Relaxed structures from a DFT study of the reaction O-H* + SiMe3(NMe2) → O-SiMe3* + HNMe2 (first ligand exchange) on Si(100)-(2×1), with one OH and one H on each dimer, and every OH on the same side of the row

They can include metastable forms and reference structures, such as a clean host or a free molecule. Learned potentials proposed many of the starting structures, and made any amorphous part.

A slab (H24O4Si56), relaxed in r2SCAN+rVV10 with the first 32 atoms held:
84
Lattice="10.8715 0 0 0 10.8715 0 0 0 30" pbc="T T F"
H 0.806 0.806 6.005
H 6.239 0.804 6
H 1.912 1.912 6.005
H 7.35 1.914 6
H 3.524 3.524 6.005
H 8.957 3.522 6
H 4.63 4.63 6.005
H 10.068 4.632 6
H 0.804 6.239 6
H 6.242 6.242 6.005
H 7.348 7.348 6.005
H 1.914 7.35 6
H 3.522 8.957 6
H 8.959 8.959 6.005
H 4.632 10.068 6
H 10.066 10.066 6.005
Si 0 0 6.928
Si 5.436 0 6.928
Si 2.718 2.718 6.928
Si 8.154 2.718 6.928
Si 0 5.436 6.928
Si 5.436 5.436 6.928
Si 2.718 8.154 6.928
Si 8.154 8.154 6.928
Si 4.077 1.359 8.287
Si 9.513 1.359 8.287
Si 1.359 4.077 8.287
Si 6.795 4.077 8.287
Si 4.077 6.795 8.287
Si 9.513 6.795 8.287
Si 1.359 9.513 8.287
Si 6.795 9.513 8.287
Si 8.131 0.023 9.644
Si 5.457 2.696 9.643
Si 10.849 2.741 9.643
Si 8.175 5.414 9.643
Si 2.695 5.459 9.644
Si 0.021 8.132 9.643
Si 5.413 8.176 9.644
Si 2.739 10.85 9.643
Si 1.357 1.358 10.922
Si 4.075 4.076 10.922
Si 6.793 6.794 10.922
Si 9.511 9.512 10.922
Si 6.795 1.36 11.079
Si 9.513 4.078 11.079
Si 1.359 6.796 11.079
Si 4.077 9.514 11.079
Si 2.726 2.706 12.241
Si 5.444 5.424 12.242
Si 8.162 8.142 12.241
Si 0.009 10.86 12.241
Si 8.158 2.716 12.476
Si 0.004 5.433 12.476
Si 2.722 8.151 12.477
Si 5.44 10.869 12.477
Si 9.583 1.279 13.72
Si 4.014 1.423 13.73
Si 1.43 3.997 13.719
Si 6.732 4.142 13.73
Si 4.148 6.715 13.72
Si 9.45 6.859 13.73
Si 6.866 9.433 13.719
Si 1.296 9.577 13.731
Si 2.218 0.502 14.941
Si 0.496 2.207 14.944
Si 4.936 3.22 14.94
Si 3.214 4.924 14.944
Si 7.654 5.938 14.941
Si 5.932 7.643 14.944
Si 10.371 8.656 14.941
Si 8.65 10.361 14.944
H 2.582 0.137 16.344
H 5.299 2.855 16.344
H 8.017 5.573 16.344
H 10.735 8.29 16.344
O 10.838 2.593 16.475
O 2.682 5.307 16.476
O 5.404 8.028 16.477
O 8.12 10.746 16.476
H 8.66 0.506 16.961
H 0.511 3.218 16.964
H 3.229 5.927 16.968
H 5.947 8.656 16.963

A slab (C5H39NO4Si57), relaxed in r2SCAN+rVV10 with the first 32 atoms held:
106
Lattice="10.8715 0 0 0 10.8715 0 0 0 30" pbc="T T F"
H 0.806 0.806 6.005
H 6.239 0.804 6
H 1.912 1.912 6.005
H 7.35 1.914 6
H 3.524 3.524 6.005
H 8.957 3.522 6
H 4.63 4.63 6.005
H 10.068 4.632 6
H 0.804 6.239 6
H 6.242 6.242 6.005
H 7.348 7.348 6.005
H 1.914 7.35 6
H 3.522 8.957 6
H 8.959 8.959 6.005
H 4.632 10.068 6
H 10.066 10.066 6.005
Si 0 0 6.928
Si 5.436 0 6.928
Si 2.718 2.718 6.928
Si 8.154 2.718 6.928
Si 0 5.436 6.928
Si 5.436 5.436 6.928
Si 2.718 8.154 6.928
Si 8.154 8.154 6.928
Si 4.077 1.359 8.287
Si 9.513 1.359 8.287
Si 1.359 4.077 8.287
Si 6.795 4.077 8.287
Si 4.077 6.795 8.287
Si 9.513 6.795 8.287
Si 1.359 9.513 8.287
Si 6.795 9.513 8.287
Si 8.128 0.021 9.643
Si 5.445 2.693 9.644
Si 10.851 2.743 9.645
Si 8.184 5.421 9.643
Si 2.693 5.456 9.646
Si 0.018 8.12 9.64
Si 5.415 8.178 9.644
Si 2.746 10.86 9.643
Si 1.374 1.376 10.924
Si 4.056 4.063 10.931
Si 6.808 6.806 10.921
Si 9.502 9.494 10.912
Si 6.783 1.356 11.075
Si 9.523 4.089 11.081
Si 1.349 6.784 11.083
Si 4.083 9.522 11.077
Si 5.469 5.403 12.202
Si 0.035 10.832 12.185
Si 2.694 2.736 12.301
Si 8.148 8.162 12.276
Si 8.155 2.718 12.445
Si 5.435 0.002 12.497
Si 0.009 5.427 12.515
Si 2.719 8.154 12.45
Si 9.601 1.259 13.602
Si 4.163 6.703 13.63
Si 6.736 4.131 13.722
Si 9.446 6.866 13.747
Si 1.299 9.571 13.715
Si 4.003 1.43 13.75
Si 1.404 4.01 13.846
Si 6.859 9.46 13.786
Si 2.201 0.496 14.942
Si 4.939 3.227 14.947
Si 7.641 5.935 14.936
Si 5.9 7.616 14.917
Si 10.372 8.671 14.939
Si 8.694 10.418 14.936
Si 0.419 2.142 14.965
Si 3.267 4.98 14.953
H 2.558 0.102 16.343
H 7.968 5.568 16.349
H 10.756 8.329 16.342
O 10.551 2.281 16.428
H 5.319 2.877 16.351
O 5.247 7.884 16.44
O 8.368 0.12 16.462
O 2.988 5.575 16.487
H 8.961 0.854 16.692
H 3.565 6.317 16.715
H 10.498 5.138 16.933
H 5.755 8.446 17.032
H 0.17 2.537 17.293
H 0.938 5.893 17.835
C 10.787 5.523 17.915
H 2.633 2.291 18.071
H 2.342 4.034 18.129
H 10.137 6.375 18.135
H 8.562 3.108 18.292
C 2.159 3.093 18.648
N 0.722 2.835 18.764
H 0.998 0.759 18.907
C 8.809 3.607 19.233
Si 10.572 4.213 19.216
H 8.133 4.46 19.334
H 10.282 1.327 19.431
C 0.475 1.56 19.438
H 2.65 3.13 19.63
H 8.594 2.923 20.055
H 0.829 1.562 20.478
C 0.194 4.856 20.902
H 1.225 5.218 20.908
H 10.425 5.691 21.199
H 0.104 4.086 21.672

A slab (C5H39NO4Si57), relaxed in r2SCAN+rVV10 with the first 32 atoms held:
106
Lattice="10.8715 0 0 0 10.8715 0 0 0 30" pbc="T T F"
H 0.806 0.806 6.005
H 6.239 0.804 6
H 1.912 1.912 6.005
H 7.35 1.914 6
H 3.524 3.524 6.005
H 8.957 3.522 6
H 4.63 4.63 6.005
H 10.068 4.632 6
H 0.804 6.239 6
H 6.242 6.242 6.005
H 7.348 7.348 6.005
H 1.914 7.35 6
H 3.522 8.957 6
H 8.959 8.959 6.005
H 4.632 10.068 6
H 10.066 10.066 6.005
Si 0 0 6.928
Si 5.436 0 6.928
Si 2.718 2.718 6.928
Si 8.154 2.718 6.928
Si 0 5.436 6.928
Si 5.436 5.436 6.928
Si 2.718 8.154 6.928
Si 8.154 8.154 6.928
Si 4.077 1.359 8.287
Si 9.513 1.359 8.287
Si 1.359 4.077 8.287
Si 6.795 4.077 8.287
Si 4.077 6.795 8.287
Si 9.513 6.795 8.287
Si 1.359 9.513 8.287
Si 6.795 9.513 8.287
Si 8.128 0.022 9.643
Si 5.449 2.694 9.644
Si 10.85 2.742 9.644
Si 8.18 5.42 9.644
Si 2.694 5.457 9.645
Si 0.019 8.123 9.641
Si 5.415 8.178 9.644
Si 2.746 10.856 9.643
Si 1.37 1.37 10.921
Si 4.063 4.068 10.929
Si 6.803 6.804 10.924
Si 9.503 9.499 10.913
Si 6.786 1.356 11.077
Si 9.519 4.085 11.08
Si 1.354 6.787 11.081
Si 4.083 9.52 11.079
Si 5.462 5.41 12.217
Si 0.028 10.839 12.197
Si 2.703 2.728 12.28
Si 8.15 8.161 12.269
Si 5.439 -0.001 12.496
Si 8.155 2.716 12.453
Si 0.009 5.428 12.501
Si 2.721 8.152 12.458
Si 9.6 1.265 13.63
Si 4.004 1.429 13.742
Si 6.736 4.133 13.726
Si 4.159 6.707 13.662
Si 9.448 6.864 13.736
Si 1.298 9.572 13.716
Si 1.409 4.002 13.806
Si 6.862 9.454 13.78
Si 2.204 0.497 14.937
Si 4.936 3.226 14.944
Si 3.243 4.963 14.949
Si 7.652 5.934 14.938
Si 5.911 7.618 14.933
Si 10.375 8.663 14.937
Si 8.692 10.407 14.942
Si 0.436 2.164 14.967
H 2.58 0.088 16.326
H 5.311 2.868 16.348
H 8.003 5.571 16.345
H 10.754 8.307 16.34
O 10.62 2.382 16.445
O 8.339 0.074 16.478
O 2.872 5.488 16.489
O 5.293 7.908 16.462
H 8.89 0.828 16.735
H 3.429 6.214 16.795
H 5.836 8.448 17.044
H 0.317 2.549 17.277
H 2.848 3.227 17.745
H 0.246 10.783 17.829
H 1.13 4.812 18.213
H 2.703 1.55 18.296
H 8.947 2.34 18.638
C 2.484 2.586 18.553
N 1.042 2.776 18.725
C 0.495 10.77 18.892
C 0.738 4.182 19.015
H 1.531 10.438 18.989
H 10.531 4.328 19.072
H 10.736 10.013 19.365
H 3.045 2.849 19.461
C 9.246 1.994 19.63
Si 0.189 1.558 19.683
H 8.642 1.115 19.868
H 1.188 4.514 19.961
H 8.988 2.774 20.348
C 0.809 1.56 21.448
H 1.866 1.292 21.504
H 0.687 2.541 21.913
H 0.256 0.839 22.055

A slab (C5H39NO4Si57), relaxed in r2SCAN+rVV10 with the first 32 atoms held:
106
Lattice="10.8715 0 0 0 10.8715 0 0 0 30" pbc="T T F"
H 0.806 0.806 6.005
H 6.239 0.804 6
H 1.912 1.912 6.005
H 7.35 1.914 6
H 3.524 3.524 6.005
H 8.957 3.522 6
H 4.63 4.63 6.005
H 10.068 4.632 6
H 0.804 6.239 6
H 6.242 6.242 6.005
H 7.348 7.348 6.005
H 1.914 7.35 6
H 3.522 8.957 6
H 8.959 8.959 6.005
H 4.632 10.068 6
H 10.066 10.066 6.005
Si 0 0 6.928
Si 5.436 0 6.928
Si 2.718 2.718 6.928
Si 8.154 2.718 6.928
Si 0 5.436 6.928
Si 5.436 5.436 6.928
Si 2.718 8.154 6.928
Si 8.154 8.154 6.928
Si 4.077 1.359 8.287
Si 9.513 1.359 8.287
Si 1.359 4.077 8.287
Si 6.795 4.077 8.287
Si 4.077 6.795 8.287
Si 9.513 6.795 8.287
Si 1.359 9.513 8.287
Si 6.795 9.513 8.287
Si 8.133 0.024 9.645
Si 5.467 2.701 9.64
Si 10.846 2.74 9.644
Si 8.166 5.41 9.644
Si 2.696 5.462 9.644
Si 0.026 8.142 9.644
Si 5.411 8.174 9.646
Si 2.735 10.84 9.641
Si 1.349 1.344 10.914
Si 4.095 4.09 10.913
Si 6.781 6.784 10.929
Si 9.522 9.526 10.928
Si 6.801 1.365 11.08
Si 9.502 4.073 11.078
Si 1.364 6.807 11.078
Si 4.066 9.503 11.083
Si 2.757 2.683 12.182
Si 8.18 8.126 12.214
Si 10.863 0.016 12.28
Si 5.419 5.446 12.283
Si 0 5.439 12.448
Si 8.158 2.714 12.499
Si 2.717 8.149 12.509
Si 5.438 10.866 12.454
Si 1.459 3.987 13.6
Si 4.018 1.419 13.712
Si 6.724 4.146 13.743
Si 9.452 6.853 13.73
Si 6.875 9.421 13.654
Si 1.284 9.588 13.75
Si 9.586 1.314 13.801
Si 4.126 6.725 13.811
Si 2.219 0.519 14.939
Si 0.563 2.291 14.945
Si 4.92 3.216 14.937
Si 7.651 5.945 14.945
Si 8.628 10.333 14.932
Si 3.16 4.887 14.954
Si 5.957 7.681 14.956
Si 10.361 8.65 14.956
H 2.608 0.165 16.341
H 5.281 2.814 16.335
H 8.031 5.583 16.348
O 0.376 3.017 16.413
H 10.711 8.288 16.364
O 2.55 5.166 16.471
O 5.571 8.202 16.486
O 8.104 10.611 16.505
H 7.616 0.562 16.619
H 1.805 4.574 16.664
H 6.211 8.817 16.862
H 8.411 2.682 17.176
H 0.196 2.503 17.277
H 0.53 0.015 18.126
C 8.105 2.648 18.226
H 10.46 4.956 18.174
H 9.668 0.298 18.281
H 7.637 1.684 18.439
H 7.343 3.419 18.367
C 10.636 0.502 18.739
H 2.104 1.701 18.75
N 0.019 1.943 18.795
C 10.118 4.743 19.189
C 1.346 2.215 19.349
Si 9.562 2.974 19.349
H 1.561 3.283 19.313
H 9.275 5.406 19.398
H 10.663 0.039 19.735
H 0.045 5.005 19.885
H 1.444 1.87 20.387
C 9.111 2.577 21.119
H 8.798 1.536 21.232
H 8.283 3.206 21.458
H 9.951 2.75 21.796

A slab (C5H39NO4Si57), relaxed in r2SCAN+rVV10 with the first 32 atoms held:
106
Lattice="10.8715 0 0 0 10.8715 0 0 0 30" pbc="T T F"
H 0.806 0.806 6.006
H 6.239 0.804 6
H 1.912 1.912 6.006
H 7.35 1.914 6
H 3.524 3.524 6.006
H 8.957 3.522 6
H 4.63 4.63 6.006
H 10.068 4.632 6
H 0.804 6.239 6
H 6.242 6.242 6.006
H 7.348 7.348 6.006
H 1.914 7.35 6
H 3.522 8.957 6
H 8.959 8.959 6.006
H 4.632 10.068 6
H 10.066 10.066 6.006
Si 0 0 6.928
Si 5.436 0 6.928
Si 2.718 2.718 6.928
Si 8.154 2.718 6.928
Si 0 5.436 6.928
Si 5.436 5.436 6.928
Si 2.718 8.154 6.928
Si 8.154 8.154 6.928
Si 4.077 1.359 8.287
Si 9.513 1.359 8.287
Si 1.359 4.077 8.287
Si 6.795 4.077 8.287
Si 4.077 6.795 8.287
Si 9.513 6.795 8.287
Si 1.359 9.513 8.287
Si 6.795 9.513 8.287
Si 8.128 0.021 9.644
Si 5.445 2.693 9.644
Si 10.851 2.744 9.645
Si 8.185 5.421 9.643
Si 2.693 5.456 9.646
Si 0.018 8.12 9.64
Si 5.415 8.179 9.644
Si 2.746 10.86 9.643
Si 1.374 1.377 10.925
Si 4.057 4.063 10.931
Si 6.809 6.807 10.92
Si 9.502 9.495 10.913
Si 6.783 1.356 11.075
Si 9.523 4.088 11.081
Si 1.35 6.784 11.083
Si 4.083 9.524 11.077
Si 5.471 5.403 12.199
Si 0.035 10.832 12.186
Si 2.694 2.737 12.302
Si 8.148 8.163 12.277
Si 8.155 2.717 12.445
Si 2.719 8.155 12.449
Si 5.436 0.003 12.498
Si 0.009 5.427 12.514
Si 9.601 1.259 13.603
Si 4.164 6.705 13.625
Si 6.736 4.131 13.721
Si 9.446 6.866 13.747
Si 1.299 9.571 13.716
Si 4.002 1.43 13.75
Si 1.404 4.012 13.847
Si 6.859 9.461 13.789
Si 2.201 0.496 14.942
Si 4.938 3.229 14.946
Si 7.642 5.934 14.936
Si 5.9 7.613 14.916
Si 10.373 8.67 14.939
Si 8.696 10.418 14.938
Si 0.419 2.143 14.966
Si 3.268 4.984 14.95
H 2.556 0.103 16.343
H 7.967 5.568 16.349
H 10.755 8.327 16.343
O 10.554 2.283 16.431
H 5.317 2.881 16.351
O 5.243 7.87 16.439
O 8.376 0.119 16.465
O 2.995 5.588 16.483
H 8.968 0.855 16.693
H 3.577 6.328 16.704
H 10.476 5.104 16.957
H 5.767 8.394 17.052
H 0.184 2.531 17.291
H 0.948 5.878 17.794
C 10.804 5.501 17.922
H 2.662 2.272 17.983
H 2.38 4.016 18.067
H 10.159 6.35 18.162
H 8.599 3.094 18.43
C 2.213 3.071 18.584
N 0.779 2.818 18.75
H 1.042 0.739 18.866
Si 10.656 4.202 19.242
C 0.552 1.541 19.426
C 8.894 3.599 19.353
H 10.358 1.317 19.47
H 2.738 3.097 19.548
H 8.226 4.454 19.483
H 8.721 2.919 20.189
H 0.956 1.534 20.448
H 1.394 5.224 20.838
C 0.367 4.855 20.895
H 10.611 5.686 21.227
H 0.329 4.085 21.67

A slab (C3H32O4Si57), relaxed in r2SCAN+rVV10 with the first 32 atoms held:
96
Lattice="10.8715 0 0 0 10.8715 0 0 0 30" pbc="T T F"
H 0.806 0.806 6.005
H 6.239 0.804 6
H 1.912 1.912 6.005
H 7.35 1.914 6
H 3.524 3.524 6.005
H 8.957 3.522 6
H 4.63 4.63 6.005
H 10.068 4.632 6
H 0.804 6.239 6
H 6.242 6.242 6.005
H 7.348 7.348 6.005
H 1.914 7.35 6
H 3.522 8.957 6
H 8.959 8.959 6.005
H 4.632 10.068 6
H 10.066 10.066 6.005
Si 0 0 6.928
Si 5.436 0 6.928
Si 2.718 2.718 6.928
Si 8.154 2.718 6.928
Si 0 5.436 6.928
Si 5.436 5.436 6.928
Si 2.718 8.154 6.928
Si 8.154 8.154 6.928
Si 4.077 1.359 8.287
Si 9.513 1.359 8.287
Si 1.359 4.077 8.287
Si 6.795 4.077 8.287
Si 4.077 6.795 8.287
Si 9.513 6.795 8.287
Si 1.359 9.513 8.287
Si 6.795 9.513 8.287
Si 8.132 0.026 9.643
Si 5.46 2.7 9.644
Si 10.849 2.738 9.646
Si 8.179 5.403 9.641
Si 2.696 5.458 9.643
Si 0.024 8.136 9.643
Si 5.413 8.176 9.64
Si 2.73 10.854 9.646
Si 1.347 1.359 10.938
Si 4.077 4.08 10.923
Si 6.795 6.785 10.907
Si 9.523 9.526 10.921
Si 6.805 1.37 11.08
Si 9.511 4.065 11.087
Si 1.356 6.791 11.076
Si 4.071 9.514 11.07
Si 2.73 2.709 12.242
Si 5.445 5.433 12.242
Si 8.179 8.13 12.204
Si 10.86 0.008 12.28
Si 5.438 0.006 12.451
Si 8.166 2.707 12.51
Si 0.006 5.421 12.474
Si 2.715 8.151 12.468
Si 6.882 9.437 13.644
Si 4.023 1.422 13.724
Si 1.435 3.994 13.724
Si 6.727 4.148 13.736
Si 4.147 6.732 13.718
Si 9.452 6.856 13.713
Si 1.296 9.572 13.729
Si 9.578 1.286 13.814
Si 2.244 0.48 14.939
Si 4.931 3.222 14.942
Si 3.226 4.941 14.937
Si 7.634 5.973 14.918
Si 5.947 7.695 14.899
Si 10.376 8.64 14.935
Si 0.554 2.201 14.997
Si 8.628 10.31 14.957
H 8.221 3.258 16.231
H 2.619 0.113 16.338
H 5.287 2.856 16.346
H 7.975 5.675 16.34
H 10.733 8.261 16.336
O 5.634 8.296 16.427
O 2.848 5.472 16.471
O 8.1 10.603 16.507
O 0.315 2.616 16.563
H 7.364 10.044 16.785
H 2.158 4.981 16.926
H 10.589 5.55 16.878
H 5.057 7.766 16.985
H 8.183 1.871 17.317
C 8.423 2.934 17.256
Si 10.192 3.239 17.729
H 7.737 3.482 17.906
C 10.567 5.066 17.859
H 0.65 5.258 18.358
H 9.802 5.58 18.447
H 10.407 1.308 19.247
C 10.614 2.378 19.321
H 0.799 2.5 19.57
H 10.027 2.775 20.152

A slab (C3H32O4Si57), relaxed in r2SCAN+rVV10 with the first 32 atoms held:
96
Lattice="10.8715 0 0 0 10.8715 0 0 0 30" pbc="T T F"
H 0.806 0.806 6.005
H 6.239 0.804 6
H 1.912 1.912 6.005
H 7.35 1.914 6
H 3.524 3.524 6.005
H 8.957 3.522 6
H 4.63 4.63 6.005
H 10.068 4.632 6
H 0.804 6.239 6
H 6.242 6.242 6.005
H 7.348 7.348 6.005
H 1.914 7.35 6
H 3.522 8.957 6
H 8.959 8.959 6.005
H 4.632 10.068 6
H 10.066 10.066 6.005
Si 0 0 6.928
Si 5.436 0 6.928
Si 2.718 2.718 6.928
Si 8.154 2.718 6.928
Si 0 5.436 6.928
Si 5.436 5.436 6.928
Si 2.718 8.154 6.928
Si 8.154 8.154 6.928
Si 4.077 1.359 8.287
Si 9.513 1.359 8.287
Si 1.359 4.077 8.287
Si 6.795 4.077 8.287
Si 4.077 6.795 8.287
Si 9.513 6.795 8.287
Si 1.359 9.513 8.287
Si 6.795 9.513 8.287
Si 8.129 0.022 9.643
Si 5.452 2.693 9.643
Si 10.85 2.742 9.645
Si 8.183 5.415 9.642
Si 2.693 5.457 9.643
Si 0.018 8.127 9.642
Si 5.414 8.178 9.643
Si 2.74 10.858 9.645
Si 1.363 1.37 10.93
Si 4.064 4.067 10.922
Si 6.804 6.8 10.915
Si 9.505 9.506 10.919
Si 6.792 1.358 11.077
Si 9.52 4.081 11.084
Si 1.351 6.787 11.079
Si 4.079 9.521 11.075
Si 5.461 5.41 12.207
Si 0.015 10.851 12.222
Si 2.71 2.726 12.277
Si 8.155 8.151 12.257
Si 5.438 0.002 12.485
Si 8.16 2.714 12.466
Si 0.008 5.428 12.501
Si 2.717 8.153 12.454
Si 4.158 6.708 13.649
Si 9.593 1.273 13.684
Si 4.011 1.428 13.741
Si 6.73 4.135 13.718
Si 9.446 6.862 13.74
Si 6.861 9.446 13.749
Si 1.294 9.569 13.719
Si 1.425 4.011 13.797
Si 2.216 0.486 14.937
Si 4.94 3.225 14.946
Si 7.637 5.939 14.927
Si 5.905 7.628 14.917
Si 10.372 8.66 14.944
Si 8.664 10.381 14.947
Si 0.477 2.175 14.969
Si 3.256 4.969 14.951
H 2.578 0.088 16.332
H 5.323 2.867 16.346
H 7.959 5.575 16.34
H 10.747 8.3 16.346
O 5.292 7.934 16.442
O 10.787 2.447 16.486
O 2.892 5.516 16.48
O 8.193 10.823 16.483
H 3.45 6.245 16.778
H 8.769 0.589 16.917
H 5.829 8.484 17.02
H 0.467 5.424 17.162
H 2.561 2.242 17.609
H 9.679 5.091 17.696
C 10.733 4.918 17.919
Si 0.259 3.105 17.972
C 2.057 2.811 18.395
H 2.594 3.754 18.501
H 8.951 2.357 18.885
H 0.085 5.392 18.879
H 10.206 1.136 19.164
C 10 2.21 19.155
H 2.166 2.243 19.322
H 10.127 2.574 20.177

A slab (C3H32O4Si57), relaxed in r2SCAN+rVV10 with the first 32 atoms held:
96
Lattice="10.8715 0 0 0 10.8715 0 0 0 30" pbc="T T F"
H 0.806 0.806 6.005
H 6.239 0.804 6
H 1.912 1.912 6.005
H 7.35 1.914 6
H 3.524 3.524 6.005
H 8.957 3.522 6
H 4.63 4.63 6.005
H 10.068 4.632 6
H 0.804 6.239 6
H 6.242 6.242 6.005
H 7.348 7.348 6.005
H 1.914 7.35 6
H 3.522 8.957 6
H 8.959 8.959 6.005
H 4.632 10.068 6
H 10.066 10.066 6.005
Si 0 0 6.928
Si 5.436 0 6.928
Si 2.718 2.718 6.928
Si 8.154 2.718 6.928
Si 0 5.436 6.928
Si 5.436 5.436 6.928
Si 2.718 8.154 6.928
Si 8.154 8.154 6.928
Si 4.077 1.359 8.287
Si 9.513 1.359 8.287
Si 1.359 4.077 8.287
Si 6.795 4.077 8.287
Si 4.077 6.795 8.287
Si 9.513 6.795 8.287
Si 1.359 9.513 8.287
Si 6.795 9.513 8.287
Si 8.131 0.025 9.643
Si 5.46 2.698 9.642
Si 10.849 2.738 9.646
Si 8.18 5.404 9.641
Si 2.696 5.458 9.643
Si 0.024 8.135 9.642
Si 5.412 8.176 9.642
Si 2.73 10.855 9.647
Si 1.348 1.361 10.94
Si 4.079 4.077 10.921
Si 6.794 6.784 10.907
Si 9.519 9.521 10.92
Si 6.799 1.367 11.079
Si 9.513 4.068 11.086
Si 1.359 6.796 11.077
Si 4.071 9.516 11.073
Si 2.731 2.714 12.244
Si 5.449 5.425 12.24
Si 8.172 8.129 12.208
Si 10.861 0.001 12.273
Si 5.433 0.007 12.46
Si 8.161 2.707 12.498
Si 0.01 5.426 12.473
Si 2.719 8.154 12.474
Si 4.017 1.428 13.734
Si 1.442 4.006 13.724
Si 6.729 4.141 13.738
Si 4.149 6.719 13.712
Si 9.449 6.853 13.711
Si 6.863 9.42 13.656
Si 1.297 9.578 13.736
Si 9.57 1.281 13.788
Si 2.223 0.502 14.946
Si 7.649 5.953 14.927
Si 5.936 7.663 14.918
Si 10.374 8.638 14.931
Si 8.616 10.3 14.938
Si 0.524 2.23 14.968
Si 4.93 3.227 14.951
Si 3.219 4.946 14.959
H 2.599 0.131 16.345
H 8.02 5.625 16.336
H 10.722 8.263 16.337
H 5.3 2.855 16.351
O 5.458 8.111 16.449
O 0.186 2.743 16.484
O 2.747 5.397 16.486
O 7.954 10.503 16.462
H 8.074 2.191 16.895
H 3.281 6.083 16.898
H 6.01 8.792 16.852
H 8.537 10.827 17.155
H 10.576 10.797 17.485
H 8.317 3.757 17.654
C 8.51 2.688 17.765
Si 10.343 2.39 17.924
C 10.715 0.6 18.337
H 0.892 0.494 18.629
H 7.963 2.346 18.649
H 0.052 4.563 18.915
H 10.108 0.229 19.167
C 0.216 3.52 19.195
H 1.294 3.365 19.27
H 10.65 3.362 20.184

A slab (C3H32O4Si57), relaxed in r2SCAN+rVV10 with the first 32 atoms held:
96
Lattice="10.8715 0 0 0 10.8715 0 0 0 30" pbc="T T F"
H 0.806 0.806 6.006
H 6.239 0.804 6
H 1.912 1.912 6.006
H 7.35 1.914 6
H 3.524 3.524 6.006
H 8.957 3.522 6
H 4.63 4.63 6.006
H 10.068 4.632 6
H 0.804 6.239 6
H 6.242 6.242 6.006
H 7.348 7.348 6.006
H 1.914 7.35 6
H 3.522 8.957 6
H 8.959 8.959 6.006
H 4.632 10.068 6
H 10.066 10.066 6.006
Si 0 0 6.928
Si 5.436 0 6.928
Si 2.718 2.718 6.928
Si 8.154 2.718 6.928
Si 0 5.436 6.928
Si 5.436 5.436 6.928
Si 2.718 8.154 6.928
Si 8.154 8.154 6.928
Si 4.077 1.359 8.287
Si 9.513 1.359 8.287
Si 1.359 4.077 8.287
Si 6.795 4.077 8.287
Si 4.077 6.795 8.287
Si 9.513 6.795 8.287
Si 1.359 9.513 8.287
Si 6.795 9.513 8.287
Si 8.13 0.022 9.644
Si 5.452 2.694 9.644
Si 10.851 2.742 9.645
Si 8.182 5.415 9.642
Si 2.694 5.457 9.644
Si 0.019 8.127 9.643
Si 5.414 8.178 9.643
Si 2.74 10.857 9.645
Si 1.363 1.368 10.929
Si 4.065 4.068 10.924
Si 6.803 6.799 10.916
Si 9.506 9.506 10.919
Si 6.791 1.359 11.078
Si 9.52 4.081 11.083
Si 1.353 6.789 11.08
Si 4.08 9.52 11.076
Si 5.459 5.412 12.212
Si 0.015 10.85 12.222
Si 2.71 2.724 12.275
Si 8.155 8.149 12.256
Si 5.438 0.002 12.485
Si 8.16 2.714 12.465
Si 0.008 5.428 12.499
Si 2.718 8.154 12.458
Si 9.593 1.273 13.683
Si 4.011 1.428 13.742
Si 6.733 4.137 13.72
Si 4.159 6.712 13.659
Si 9.448 6.862 13.739
Si 6.862 9.445 13.747
Si 1.297 9.573 13.721
Si 1.423 4.009 13.791
Si 2.217 0.491 14.942
Si 4.94 3.226 14.944
Si 3.252 4.965 14.947
Si 7.642 5.939 14.931
Si 5.911 7.629 14.924
Si 10.374 8.661 14.943
Si 8.666 10.381 14.945
Si 0.474 2.178 14.969
H 2.582 0.094 16.335
H 5.318 2.87 16.346
H 7.975 5.573 16.341
H 10.746 8.3 16.346
O 5.305 7.942 16.449
O 10.768 2.453 16.479
O 2.869 5.486 16.48
O 8.191 10.818 16.48
H 3.423 6.204 16.809
H 8.743 0.613 16.904
H 5.838 8.51 17.014
H 0.503 5.37 17.355
H 2.671 3.144 17.73
H 9.696 5.042 17.824
Si 0.22 3.01 18.008
C 10.741 4.833 18.064
H 2.206 1.578 18.418
C 1.995 2.65 18.432
H 8.886 2.257 18.847
H 10.106 0.988 19.053
C 9.928 2.065 19.118
H 0.073 5.24 19.058
H 2.239 3.025 19.429
H 10.048 2.353 20.165
